Relaxed point defects in Lu2SiO5 (C2/c)

Each is one defect in a periodic cell, named by the atoms that it adds and removes. Nearby atoms may have rearranged, and its site needn't be the most stable one. Unless it was free, the lattice is the bulk crystal's, which may come from another functional.

V in place of one Lu atom (Lu23O60Si12V, charge -4), loosely relaxed in r2SCAN:
96
Lattice="-5.4506 0 8.651 -7.128 9.9612 -0.0065 -7.128 -9.9612 -0.0065" pbc="T T T"
Lu -7.873 -8.36 0.295
Lu -7.767 -1.797 0.275
Lu -7.844 4.931 0.363
O -10.299 0.576 0.504
O -3.245 -2.841 0.638
O -3.342 3.835 0.655
O -7.918 -4.035 0.834
O -7.936 9.306 0.811
O -7.912 2.645 0.95
O -6.708 -6.669 1.194
O -6.589 -0.093 1.178
O -6.562 6.606 1.199
O -2.728 1.402 1.325
Lu -10.057 2.624 1.277
Lu -10.024 -4.1 1.364
O -9.774 -1.868 1.357
O -12.303 -0.963 1.448
Lu -2.884 -0.773 1.404
O -5.238 -4.336 1.504
Si -10.741 -0.554 1.58
O -5.214 2.287 1.65
O -9.762 4.802 1.689
Si -3.63 2.681 1.797
Si -10.837 6.049 1.762
O -11.718 2.202 2.635
Si -13.28 2.631 2.562
Si -6.193 -0.641 2.657
O -14.224 1.325 2.66
Si -6.157 6.016 2.667
O -11.73 -4.344 2.785
O -7.138 -1.98 2.773
O -4.626 -0.959 2.802
O -7.18 4.732 2.818
Lu -7.01 -4.257 2.911
Lu -14.092 -0.81 2.883
Lu -7.012 2.487 2.953
O -10.353 -0.093 3.092
O -10.318 -6.761 3.262
O -9.082 -3.817 3.329
O -10.62 6.524 3.287
O -8.992 8.916 3.271
O -9.097 2.711 3.453
O -13.445 3.763 3.682
O -13.67 -2.846 3.781
O -6.695 0.418 3.785
Lu -9.115 -1.666 4.034
Lu -9.259 4.927 4.077
Lu -10.647 1.737 4.544
Lu -10.408 -4.972 4.647
Lu -10.494 8.423 4.616
O -12.996 -0.496 4.848
O -6.071 -3.839 4.914
O -6.075 2.825 4.892
V -9.226 -7.72 4.981
O -10.638 -9.315 5.126
O -8.389 -5.785 5.181
O -10.617 -2.631 5.217
O -10.774 3.945 5.258
O -9.38 0.15 5.463
O -9.279 6.713 5.483
Lu -12.692 -2.538 5.728
Lu -5.554 0.847 5.719
O -12.539 -4.749 5.815
O -15.076 0.803 5.834
Lu -13.108 4.075 5.81
O -7.927 -2.219 5.866
O -5.373 -1.422 5.865
O -12.586 1.899 5.861
O -7.995 4.33 5.89
Si -13.554 -6.022 6.009
Si -6.39 -2.7 6.011
Si -13.508 0.541 5.993
Si -9.012 -6.259 6.837
Si -16.038 -2.678 6.948
O -9.885 -4.756 6.98
Si -8.947 0.609 6.962
O -14.46 -2.354 7.107
O -17.01 -1.367 7.084
O -7.381 0.966 7.075
Lu -9.638 -2.607 7.246
Lu -16.871 1.014 7.204
O -9.923 1.914 7.223
Lu -9.766 4.124 7.268
O -13.182 -6.6 7.478
O -13.028 -0.015 7.451
O -14.609 4.1 7.506
O -13.166 6.677 7.485
O -11.823 -9.332 7.741
O -11.711 -2.752 7.753
O -11.827 3.94 7.804
O -9.376 -0.533 8.034
O -16.515 -3.774 8.057
Lu -11.701 -5.122 8.309
Lu -11.839 8.366 8.323
Lu -11.867 1.678 8.417
O -16.899 3.125 8.352

V in place of one Lu atom (Lu23O60Si12V, charge -3, atomic moments summing to 2.6 μB), loosely relaxed in r2SCAN:
96
Lattice="-5.4506 0 8.651 -7.128 9.9612 -0.0065 -7.128 -9.9612 -0.0065" pbc="T T T"
Lu -7.854 -8.359 0.293
Lu -7.794 -1.753 0.269
Lu -7.844 4.918 0.335
O -10.311 0.523 0.509
O -3.212 -2.859 0.614
O -3.316 3.835 0.63
O -7.933 -4.012 0.828
O -7.936 9.301 0.804
O -7.895 2.645 0.945
O -6.601 -6.683 1.113
O -6.582 -0.08 1.164
O -6.553 6.579 1.168
O -2.718 1.4 1.327
Lu -10.021 2.56 1.324
Lu -10.036 -4.101 1.365
O -9.778 -1.89 1.386
Lu -2.881 -0.778 1.405
O -5.24 -4.315 1.46
O -12.317 -0.99 1.458
Si -10.759 -0.59 1.601
O -5.212 2.296 1.624
O -9.777 4.758 1.645
Si -10.828 6.025 1.726
Si -3.631 2.68 1.755
Si -13.254 2.652 2.527
Si -6.188 -0.628 2.642
O -14.229 1.362 2.61
O -11.702 2.206 2.666
Si -6.161 6.025 2.651
O -11.733 -4.342 2.789
O -7.151 -1.953 2.772
O -4.626 -0.971 2.795
O -7.178 4.739 2.822
Lu -6.977 -4.207 2.895
Lu -14.1 -0.775 2.879
Lu -6.975 2.507 2.952
O -10.362 -0.095 3.1
O -10.335 -6.739 3.227
O -10.595 6.511 3.247
O -9.065 -3.829 3.33
O -8.999 8.937 3.284
O -9.066 2.693 3.457
O -13.462 3.794 3.633
O -13.665 -2.823 3.753
O -6.671 0.436 3.773
Lu -9.111 -1.665 4.027
Lu -9.243 4.924 4.052
Lu -10.415 -4.911 4.628
Lu -10.622 1.724 4.564
Lu -10.508 8.389 4.604
V -9.263 -7.752 4.749
O -6.041 -3.83 4.887
O -13.079 -0.479 4.867
O -6.006 2.827 4.889
O -10.634 -9.366 5.159
O -8.413 -5.824 5.18
O -10.626 -2.645 5.211
O -10.763 3.948 5.237
O -9.356 0.12 5.455
O -9.286 6.704 5.479
Lu -12.722 -2.516 5.712
Lu -5.564 0.812 5.715
O -12.548 -4.735 5.826
O -12.539 1.905 5.84
Lu -13.045 4.074 5.763
O -7.942 -2.265 5.86
O -5.389 -1.434 5.869
O -15.064 0.98 5.901
O -7.99 4.305 5.852
Si -13.55 -6.026 5.991
Si -6.397 -2.719 6.002
Si -13.514 0.594 6.006
Si -8.976 -6.201 6.821
Si -16.037 -2.693 6.945
O -9.928 -4.783 6.992
Si -8.927 0.596 6.951
O -14.465 -2.343 7.104
O -17.012 -1.387 7.105
O -7.361 0.953 7.074
Lu -16.855 0.951 7.234
O -9.901 1.906 7.186
Lu -9.743 4.116 7.245
Lu -9.64 -2.603 7.256
O -14.55 4.088 7.422
O -13.184 -6.591 7.466
O -13.056 0.021 7.464
O -13.156 6.654 7.468
O -11.793 -9.327 7.735
O -11.73 -2.717 7.742
O -11.803 3.935 7.794
O -9.366 -0.538 8.029
O -16.5 -3.793 8.054
Lu -11.806 -5.032 8.302
O -16.681 2.976 8.258
Lu -11.853 8.341 8.323
Lu -11.845 1.685 8.396

V in place of one Lu atom (Lu23O60Si12V, charge -1, atomic moments summing to 2.7 μB), relaxed in r2SCAN:
96
Lattice="-5.4506 0 8.651 -7.128 9.9612 -0.0065 -7.128 -9.9612 -0.0065" pbc="T T T"
Lu -7.82 -8.367 0.278
Lu -7.829 -1.689 0.288
Lu -7.843 4.947 0.289
O -3.222 -2.843 0.549
O -10.367 0.461 0.486
O -3.233 3.816 0.546
O -7.94 -3.968 0.871
O -7.947 2.671 0.865
O -7.946 9.3 0.89
O -6.637 -6.677 1.19
O -6.611 -0.025 1.214
O -6.61 6.596 1.184
Lu -10.063 2.473 1.313
Lu -10.029 -4.118 1.394
Lu -2.901 -0.805 1.426
O -2.684 1.396 1.449
O -5.219 -4.313 1.522
O -9.782 -1.912 1.511
O -12.329 -1.027 1.535
O -5.213 2.337 1.531
O -9.813 4.712 1.498
Si -10.774 -0.601 1.63
Si -3.642 2.705 1.668
Si -10.783 6.027 1.667
Si -13.338 2.707 2.641
Si -6.202 6.025 2.646
Si -6.198 -0.606 2.679
O -11.768 -4.328 2.781
O -7.178 -1.922 2.807
O -4.636 -0.987 2.818
O -14.316 1.399 2.804
O -11.774 2.325 2.761
O -7.187 4.715 2.793
Lu -6.957 -4.142 2.907
Lu -14.084 -0.822 2.898
Lu -6.972 2.484 2.903
O -10.353 -6.711 3.133
O -10.356 -0.024 3.1
O -10.38 6.586 3.139
O -9.047 -3.946 3.424
O -9.057 2.679 3.412
O -9.032 9.317 3.446
O -13.747 -2.854 3.779
O -6.636 0.471 3.813
O -13.743 3.794 3.777
Lu -9.147 -1.683 4.025
Lu -9.152 4.925 4.019
Lu -9.119 -8.335 4.149
Lu -10.559 -4.935 4.598
Lu -10.571 1.709 4.582
Lu -10.54 8.368 4.655
O -5.919 2.86 4.841
O -5.959 -3.797 4.873
O -13.1 -0.463 4.869
O -10.653 -9.32 5.221
O -10.67 -2.666 5.198
O -10.679 3.963 5.202
O -9.246 -6.498 5.437
O -9.35 0.059 5.5
O -9.292 6.657 5.493
Lu -12.757 -2.493 5.742
O -12.529 -4.715 5.847
O -7.948 -2.324 5.845
O -5.412 -1.388 5.834
Lu -5.563 0.843 5.779
Lu -12.771 4.134 5.752
O -7.937 4.283 5.839
O -15.071 1.009 5.936
O -12.524 1.919 5.852
Si -13.498 -6.037 5.975
Si -6.382 -2.699 5.997
Si -13.52 0.613 6.022
Si -8.932 -6.06 6.966
Si -16.054 -2.695 6.951
O -17.059 -1.407 7.025
Si -8.927 0.611 6.973
O -9.911 -4.734 7.132
O -14.492 -2.322 7.128
O -7.363 0.977 7.117
O -9.897 1.929 7.138
Lu -9.678 -2.52 7.238
V -16.838 0.743 7.228
Lu -9.676 4.145 7.229
O -14.499 4.301 7.154
O -13.086 -6.623 7.436
O -13.032 0.018 7.458
O -13.101 6.699 7.459
O -11.762 -9.358 7.798
O -11.762 -2.688 7.769
O -11.76 3.973 7.77
O -16.544 2.797 8.029
O -16.502 -3.77 8.092
O -9.369 -0.482 8.095
Lu -11.832 8.381 8.343
Lu -11.863 -4.961 8.351
Lu -11.855 1.704 8.36

V in place of one Lu atom (Lu23O60Si12V, charge +1, atomic moments summing to 0.9 μB), loosely relaxed in r2SCAN:
96
Lattice="-5.4506 0 8.651 -7.128 9.9612 -0.0065 -7.128 -9.9612 -0.0065" pbc="T T T"
Lu -7.848 -8.33 0.305
Lu -7.772 -1.723 0.298
Lu -7.862 4.907 0.303
O -10.509 0.455 0.361
O -3.19 -2.859 0.555
O -3.218 3.837 0.553
O -7.873 9.347 0.816
O -7.939 -3.972 0.879
O -7.962 2.629 0.871
O -6.603 -6.702 1.179
O -6.561 -0.035 1.202
O -6.63 6.583 1.187
Lu -10.031 -4.094 1.386
O -9.769 -1.884 1.443
Lu -2.875 -0.811 1.38
O -2.669 1.406 1.398
Lu -10.053 2.453 1.366
O -5.229 -4.293 1.526
O -5.21 2.342 1.513
O -9.863 4.661 1.463
O -12.334 -1.054 1.551
Si -10.785 -0.613 1.584
Si -3.644 2.709 1.653
Si -10.785 6.01 1.662
Si -6.161 -0.609 2.663
Si -13.336 2.715 2.655
Si -6.21 6.014 2.653
O -11.777 -4.342 2.77
O -7.16 -1.906 2.804
O -4.595 -0.981 2.818
O -14.333 1.415 2.828
O -11.78 2.311 2.781
O -7.209 4.711 2.781
Lu -6.958 -4.127 2.917
Lu -14.086 -0.812 2.913
Lu -6.971 2.487 2.884
O -10.297 0.045 2.991
O -10.369 -6.761 3.142
O -10.348 6.564 3.132
O -9.058 -3.923 3.408
O -9.063 2.687 3.417
O -9.054 9.354 3.439
O -13.752 -2.855 3.777
O -6.575 0.474 3.807
O -13.742 3.813 3.777
Lu -9.134 -1.663 4.019
Lu -9.105 -8.317 4.14
Lu -9.149 4.916 4.05
Lu -10.559 -4.933 4.569
Lu -10.581 1.726 4.603
Lu -10.534 8.321 4.617
O -5.942 2.859 4.834
O -5.912 -3.762 4.866
O -13.202 -0.461 4.908
O -10.651 -2.663 5.196
O -10.682 3.947 5.222
O -10.584 -9.269 5.41
O -9.211 -6.494 5.39
O -9.31 0.089 5.455
O -9.324 6.707 5.527
Lu -12.741 -2.503 5.745
Lu -5.597 0.857 5.724
O -7.914 -2.298 5.829
Lu -12.773 4.149 5.759
O -12.511 -4.726 5.852
O -5.347 -1.377 5.924
O -12.616 1.913 5.879
O -7.931 4.314 5.869
Si -13.495 -6.035 5.98
Si -6.355 -2.689 6.003
Si -13.594 0.596 6.087
O -15.193 0.931 6.077
Si -8.923 -6.116 6.93
Si -8.892 0.6 6.946
Si -16.034 -2.665 6.979
O -14.465 -2.363 7.148
O -16.971 -1.296 7.094
O -7.306 0.944 7.108
O -9.864 1.918 7.133
O -9.898 -4.815 7.184
Lu -9.643 -2.57 7.232
O -14.502 4.221 7.179
V -16.922 0.729 7.297
Lu -9.688 4.154 7.25
O -13.061 -6.662 7.424
O -13.073 0.007 7.505
O -13.111 6.653 7.456
O -11.728 -2.71 7.759
O -18.611 0.708 7.815
O -11.767 3.954 7.782
O -16.539 2.612 7.895
O -16.58 -3.709 8.107
O -9.322 -0.513 8.053
Lu -11.876 -4.956 8.356
Lu -11.849 1.692 8.352
Lu -11.807 8.228 8.379

V in place of one Lu atom (Lu23O60Si12V, charge +2), loosely relaxed in HSE06:
96
Lattice="-5.4506 0 8.651 -7.128 9.9612 -0.0065 -7.128 -9.9612 -0.0065" pbc="T T T"
Lu -7.868 -8.318 0.341
Lu -7.763 -1.717 0.292
O -10.554 0.453 0.329
Lu -7.872 4.887 0.306
O -3.18 -2.872 0.564
O -3.221 3.855 0.573
O -7.869 9.35 0.834
O -7.941 -3.968 0.882
O -7.962 2.623 0.879
O -6.584 -6.715 1.17
O -6.57 -0.02 1.205
O -6.65 6.567 1.201
Lu -10.039 -4.06 1.381
O -9.768 -1.861 1.422
Lu -2.886 -0.803 1.357
O -2.667 1.423 1.413
Lu -10.035 2.417 1.402
O -9.89 4.622 1.415
O -5.235 -4.289 1.52
O -5.209 2.344 1.497
O -12.333 -1.059 1.584
Si -10.79 -0.602 1.572
Si -10.788 5.974 1.637
Si -3.654 2.721 1.658
Si -6.166 -0.61 2.651
Si -13.324 2.728 2.654
Si -6.218 6.007 2.663
O -11.785 -4.337 2.77
O -7.176 -1.888 2.802
O -4.61 -1.019 2.782
O -14.333 1.431 2.826
O -11.778 2.32 2.791
O -7.206 4.701 2.792
Lu -6.961 -4.107 2.915
Lu -14.105 -0.821 2.938
O -10.264 0.084 2.948
Lu -6.954 2.484 2.873
O -10.334 6.494 3.118
O -10.399 -6.781 3.158
O -9.067 -3.909 3.394
O -9.056 2.684 3.414
O -9.115 9.373 3.48
O -13.766 -2.864 3.781
O -6.534 0.472 3.808
O -13.741 3.83 3.762
Lu -9.14 -1.657 4.013
Lu -9.059 -8.29 4.104
Lu -9.12 4.879 4.071
Lu -10.585 8.171 4.523
Lu -10.565 -4.925 4.553
Lu -10.586 1.73 4.609
O -5.968 2.847 4.844
O -5.861 -3.728 4.856
O -13.203 -0.469 4.913
O -10.638 -2.673 5.209
O -10.67 3.939 5.238
O -9.156 -6.456 5.337
O -9.298 0.099 5.447
O -10.541 -9.063 5.619
O -9.337 6.718 5.552
Lu -12.739 -2.51 5.746
Lu -5.663 0.865 5.739
O -7.888 -2.289 5.817
Lu -12.766 4.149 5.754
O -12.509 -4.744 5.865
O -5.307 -1.358 5.916
O -12.62 1.91 5.867
O -7.926 4.313 5.903
Si -13.494 -6.045 5.993
Si -6.33 -2.67 5.997
Si -13.593 0.595 6.083
O -15.191 0.927 6.059
Si -8.91 -6.128 6.886
Si -8.901 0.594 6.944
Si -16.038 -2.625 6.987
O -16.95 -1.223 7.108
O -7.312 0.925 7.122
O -9.859 1.914 7.136
O -9.895 -4.862 7.2
Lu -9.628 -2.593 7.231
O -14.468 -2.364 7.151
O -14.504 4.177 7.19
V -16.968 0.768 7.256
Lu -9.7 4.168 7.273
O -13.045 -6.702 7.416
O -13.099 6.657 7.442
O -13.073 0.011 7.499
O -11.718 -2.719 7.753
O -16.574 2.527 7.772
O -11.776 3.954 7.776
O -18.551 0.696 7.9
O -9.325 -0.527 8.037
O -16.628 -3.647 8.112
Lu -11.856 1.696 8.339
Lu -11.884 -4.954 8.355
Lu -11.792 8.188 8.423

V in place of one Lu atom (Lu23O60Si12V, charge +1, atomic moments summing to 0.9 μB), loosely relaxed in HSE06:
96
Lattice="-5.4506 0 8.651 -7.128 9.9612 -0.0065 -7.128 -9.9612 -0.0065" pbc="T T T"
Lu -7.849 -8.328 0.306
Lu -7.767 -1.723 0.297
Lu -7.863 4.899 0.301
O -10.525 0.452 0.361
O -3.194 -2.857 0.565
O -3.224 3.839 0.563
O -7.865 9.357 0.821
O -7.931 -3.968 0.885
O -7.963 2.629 0.878
O -6.598 -6.709 1.178
O -6.553 -0.041 1.2
O -6.625 6.573 1.186
Lu -10.028 -4.087 1.377
O -9.767 -1.877 1.439
Lu -2.874 -0.805 1.372
O -2.666 1.415 1.399
Lu -10.059 2.456 1.357
O -5.227 -4.292 1.53
O -5.211 2.34 1.514
O -9.863 4.665 1.463
O -12.333 -1.058 1.552
Si -10.788 -0.614 1.583
Si -3.648 2.709 1.654
Si -10.786 6.009 1.664
Si -6.158 -0.607 2.661
Si -13.335 2.716 2.654
Si -6.207 6.015 2.652
O -11.777 -4.342 2.767
O -7.159 -1.898 2.806
O -4.595 -0.979 2.814
O -14.335 1.422 2.83
O -11.783 2.31 2.775
O -7.207 4.717 2.789
Lu -6.956 -4.12 2.925
Lu -14.082 -0.807 2.92
Lu -6.973 2.493 2.891
O -10.307 0.038 2.99
O -10.378 -6.77 3.143
O -10.354 6.556 3.134
O -9.063 -3.92 3.402
O -9.07 2.692 3.408
O -9.056 9.359 3.429
O -13.744 -2.85 3.766
O -6.568 0.478 3.799
O -13.738 3.817 3.768
Lu -9.135 -1.666 4.021
Lu -9.109 -8.323 4.144
Lu -9.15 4.915 4.055
Lu -10.559 -4.935 4.565
Lu -10.58 1.728 4.596
Lu -10.53 8.325 4.609
O -5.95 2.857 4.847
O -5.916 -3.765 4.879
O -13.211 -0.466 4.919
O -10.645 -2.669 5.202
O -10.679 3.941 5.228
O -10.581 -9.268 5.426
O -9.203 -6.49 5.385
O -9.299 0.098 5.451
O -9.317 6.722 5.528
Lu -12.74 -2.506 5.74
Lu -5.596 0.855 5.714
O -7.91 -2.298 5.832
Lu -12.775 4.141 5.756
O -12.513 -4.732 5.85
O -5.344 -1.38 5.926
O -12.623 1.904 5.874
O -7.932 4.315 5.877
Si -13.499 -6.035 5.985
Si -6.354 -2.687 6.006
Si -13.601 0.593 6.091
O -15.198 0.924 6.086
Si -8.926 -6.124 6.928
Si -8.887 0.601 6.943
Si -16.032 -2.656 6.979
O -14.465 -2.362 7.147
O -16.966 -1.288 7.101
O -7.303 0.946 7.104
O -9.863 1.912 7.133
O -9.901 -4.826 7.185
Lu -9.639 -2.576 7.235
O -14.51 4.217 7.178
V -16.921 0.726 7.297
Lu -9.694 4.152 7.258
O -13.067 -6.657 7.427
O -13.08 0.012 7.507
O -13.114 6.659 7.459
O -11.728 -2.713 7.754
O -18.586 0.71 7.809
O -11.774 3.947 7.777
O -16.54 2.599 7.878
O -9.314 -0.516 8.04
O -16.58 -3.704 8.096
Lu -11.874 -4.953 8.358
Lu -11.854 1.691 8.352
Lu -11.808 8.226 8.387

V in place of one Lu atom (Lu23O60Si12V, atomic moments summing to 1.9 μB), relaxed in HSE06:
96
Lattice="-5.4506 0 8.651 -7.128 9.9612 -0.0065 -7.128 -9.9612 -0.0065" pbc="T T T"
Lu -7.805 -8.357 0.281
Lu -7.792 -1.711 0.293
Lu -7.85 4.926 0.292
O -10.501 0.463 0.394
O -3.219 -2.839 0.561
O -3.237 3.833 0.561
O -7.935 -3.963 0.878
O -7.959 2.649 0.873
O -7.917 9.33 0.87
O -6.622 -6.69 1.19
O -6.576 -0.039 1.209
O -6.616 6.586 1.179
Lu -10.07 2.477 1.322
Lu -10.033 -4.098 1.38
Lu -2.896 -0.79 1.399
O -2.664 1.415 1.428
O -5.224 -4.3 1.527
O -9.779 -1.88 1.456
O -12.341 -1.046 1.55
O -5.207 2.334 1.527
O -9.839 4.699 1.478
Si -10.796 -0.604 1.594
Si -3.642 2.709 1.663
Si -10.788 6.026 1.665
Si -6.205 6.024 2.643
Si -6.177 -0.603 2.676
Si -13.339 2.716 2.651
O -11.774 -4.328 2.772
O -7.168 -1.906 2.808
O -4.616 -0.975 2.826
O -14.319 1.412 2.83
O -11.78 2.329 2.764
O -7.196 4.721 2.788
Lu -6.962 -4.129 2.915
Lu -14.092 -0.813 2.915
Lu -6.974 2.492 2.901
O -10.333 0.016 3.024
O -10.369 -6.741 3.142
O -10.372 6.573 3.136
O -9.06 -3.923 3.408
O -9.068 2.693 3.405
O -9.054 9.351 3.443
O -13.75 -2.851 3.766
O -6.599 0.479 3.807
O -13.749 3.808 3.772
Lu -9.146 -1.667 4.017
Lu -9.154 4.921 4.032
Lu -9.111 -8.32 4.143
Lu -10.559 -4.93 4.581
Lu -10.578 1.725 4.583
Lu -10.53 8.343 4.634
O -5.947 -3.788 4.878
O -13.176 -0.467 4.908
O -5.934 2.853 4.851
O -10.66 -2.659 5.197
O -10.681 3.951 5.214
O -10.584 -9.293 5.366
O -9.227 -6.493 5.415
O -9.322 0.086 5.469
O -9.299 6.693 5.506
Lu -12.752 -2.504 5.735
O -12.524 -4.726 5.844
O -7.932 -2.308 5.832
Lu -5.569 0.845 5.757
Lu -12.777 4.134 5.753
O -5.382 -1.389 5.858
O -12.585 1.907 5.86
O -7.935 4.296 5.854
Si -13.5 -6.037 5.98
Si -6.373 -2.693 5.994
O -15.149 0.968 6.036
Si -13.573 0.603 6.067
Si -8.937 -6.089 6.951
Si -16.044 -2.678 6.965
Si -8.903 0.609 6.952
O -9.908 -4.77 7.145
O -14.481 -2.336 7.136
O -17.027 -1.364 7.067
O -7.33 0.958 7.107
O -9.88 1.919 7.131
Lu -9.66 -2.544 7.233
Lu -9.686 4.146 7.244
O -14.511 4.266 7.166
V -16.879 0.718 7.26
O -13.082 -6.631 7.434
O -13.069 0.024 7.495
O -13.115 6.69 7.454
O -11.626 -9.329 7.799
O -11.748 -2.701 7.754
O -11.771 3.956 7.77
O -16.562 2.715 7.962
O -16.528 -3.75 8.085
O -9.34 -0.494 8.06
Lu -11.867 -4.957 8.354
Lu -11.854 1.699 8.363
Lu -11.835 8.322 8.36

V in place of one Lu atom (Lu23O60Si12V, charge -1, atomic moments summing to 2.7 μB), relaxed in HSE06:
96
Lattice="-5.4506 0 8.651 -7.128 9.9612 -0.0065 -7.128 -9.9612 -0.0065" pbc="T T T"
Lu -7.815 -8.367 0.277
Lu -7.83 -1.693 0.285
Lu -7.841 4.945 0.286
O -10.368 0.463 0.494
O -3.229 -2.838 0.556
O -3.239 3.815 0.555
O -7.937 -3.963 0.877
O -7.943 2.675 0.872
O -7.939 9.306 0.898
O -6.628 -6.68 1.19
O -6.607 -0.035 1.212
O -6.603 6.59 1.183
Lu -10.061 2.479 1.31
Lu -10.03 -4.118 1.389
Lu -2.898 -0.799 1.421
O -5.218 -4.312 1.524
O -9.786 -1.906 1.508
O -12.331 -1.021 1.533
O -2.681 1.401 1.454
O -5.21 2.334 1.535
O -9.812 4.721 1.499
Si -10.778 -0.599 1.631
Si -3.643 2.704 1.672
Si -10.786 6.03 1.667
Si -13.335 2.708 2.64
Si -6.2 6.027 2.646
Si -6.196 -0.604 2.678
O -11.77 -4.327 2.779
O -7.177 -1.915 2.809
O -4.638 -0.985 2.813
O -14.314 1.406 2.809
O -11.774 2.323 2.757
O -7.188 4.723 2.797
Lu -6.96 -4.136 2.912
Lu -14.083 -0.814 2.905
Lu -6.972 2.492 2.91
O -10.36 -6.717 3.136
O -10.373 -0.04 3.106
O -10.387 6.581 3.138
O -9.052 -3.943 3.419
O -9.061 2.681 3.407
O -9.035 9.323 3.442
O -13.743 -2.849 3.77
O -6.633 0.476 3.802
O -13.739 3.798 3.768
Lu -9.148 -1.686 4.028
Lu -9.158 4.923 4.019
Lu -9.124 -8.339 4.155
Lu -10.559 -4.935 4.594
Lu -10.571 1.706 4.578
Lu -10.536 8.367 4.646
O -5.966 -3.803 4.883
O -13.1 -0.468 4.879
O -5.927 2.858 4.853
O -10.653 -9.329 5.225
O -10.664 -2.673 5.204
O -10.677 3.955 5.205
O -9.245 -6.497 5.438
O -9.342 0.065 5.5
O -9.285 6.666 5.488
Lu -12.752 -2.496 5.736
Lu -12.77 4.126 5.745
O -12.53 -4.719 5.845
O -7.944 -2.324 5.848
O -5.408 -1.396 5.826
Lu -5.565 0.838 5.773
O -7.937 4.286 5.841
O -15.067 1.004 5.937
O -12.524 1.91 5.851
Si -13.501 -6.036 5.979
Si -6.381 -2.7 5.998
Si -13.52 0.609 6.025
Si -16.051 -2.694 6.946
Si -8.933 -6.063 6.965
O -17.056 -1.41 7.025
Si -8.925 0.612 6.973
O -9.911 -4.74 7.132
O -14.491 -2.322 7.123
O -7.365 0.982 7.117
O -9.898 1.923 7.141
O -14.503 4.3 7.15
Lu -9.676 -2.523 7.24
V -16.836 0.739 7.231
Lu -9.68 4.143 7.232
O -13.094 -6.611 7.44
O -13.041 0.023 7.463
O -13.104 6.705 7.46
O -11.765 -9.36 7.789
O -11.765 -2.689 7.763
O -11.766 3.965 7.763
O -16.54 2.793 8.023
O -16.491 -3.774 8.079
O -9.364 -0.483 8.087
Lu -11.832 8.383 8.342
Lu -11.865 -4.957 8.353
Lu -11.857 1.702 8.366

V in place of one Lu atom (Lu23O60Si12V, charge -2, atomic moments summing to 2.4 μB), relaxed in HSE06:
96
Lattice="-5.4506 0 8.651 -7.128 9.9612 -0.0065 -7.128 -9.9612 -0.0065" pbc="T T T"
Lu -7.817 -8.365 0.275
Lu -7.829 -1.689 0.289
Lu -7.838 4.95 0.298
O -10.381 0.467 0.501
O -3.25 -2.835 0.567
O -3.261 3.82 0.566
O -7.935 -3.956 0.879
O -7.94 2.682 0.873
O -7.937 9.314 0.899
O -6.624 -6.69 1.181
O -6.597 -0.041 1.206
O -6.581 6.584 1.173
Lu -10.06 2.479 1.309
Lu -10.029 -4.119 1.391
Lu -2.899 -0.801 1.421
O -2.681 1.404 1.445
O -5.226 -4.326 1.518
O -9.785 -1.904 1.507
O -12.334 -1.027 1.531
O -5.216 2.323 1.538
O -9.813 4.726 1.503
Si -10.782 -0.6 1.635
Si -3.651 2.701 1.678
Si -10.798 6.027 1.674
Si -13.329 2.707 2.634
Si -6.188 6.025 2.641
Si -6.189 -0.605 2.674
O -11.771 2.309 2.749
O -11.763 -4.344 2.782
O -7.178 -1.91 2.817
O -4.632 -0.992 2.814
O -14.318 1.412 2.816
O -7.19 4.73 2.794
Lu -6.958 -4.136 2.911
Lu -14.082 -0.815 2.904
Lu -6.975 2.49 2.907
O -10.369 -6.733 3.148
O -10.378 -0.044 3.112
O -10.414 6.571 3.152
O -9.053 -3.939 3.418
O -9.065 2.686 3.403
O -9.039 9.329 3.441
O -13.715 -2.842 3.76
O -6.611 0.481 3.797
O -13.708 3.807 3.759
Lu -9.151 -1.682 4.026
Lu -9.162 4.925 4.012
Lu -9.123 -8.339 4.152
Lu -10.553 -4.936 4.6
Lu -10.574 1.706 4.576
Lu -10.536 8.365 4.653
O -5.994 -3.807 4.895
O -13.119 -0.472 4.883
O -5.942 2.853 4.857
O -10.652 -9.326 5.229
O -10.661 -2.678 5.207
O -10.675 3.951 5.209
O -9.216 -6.487 5.426
O -9.336 0.078 5.49
O -9.267 6.675 5.475
Lu -12.75 -2.494 5.737
Lu -12.77 4.131 5.75
O -12.53 -4.723 5.843
O -5.41 -1.4 5.827
Lu -5.568 0.839 5.772
O -12.527 1.91 5.848
O -7.942 4.29 5.836
O -7.951 -2.307 5.853
O -15.072 1.007 5.94
Si -13.508 -6.035 5.979
Si -6.392 -2.696 6.007
Si -13.525 0.61 6.027
Si -16.041 -2.696 6.94
Si -8.925 -6.061 6.96
O -17.058 -1.421 7.029
Si -8.921 0.613 6.968
O -9.918 -4.748 7.124
O -14.486 -2.308 7.123
O -7.362 0.988 7.113
Lu -9.679 -2.525 7.241
V -16.833 0.733 7.234
O -9.899 1.918 7.15
Lu -9.68 4.141 7.232
O -14.5 4.311 7.163
O -13.106 -6.607 7.444
O -13.04 0.028 7.465
O -13.12 6.715 7.472
O -11.77 -9.363 7.784
O -11.768 -2.696 7.762
O -11.767 3.964 7.764
O -16.525 2.786 8.01
O -16.465 -3.784 8.07
O -9.344 -0.491 8.079
Lu -11.871 -4.958 8.347
Lu -11.835 8.381 8.338
Lu -11.857 1.702 8.365
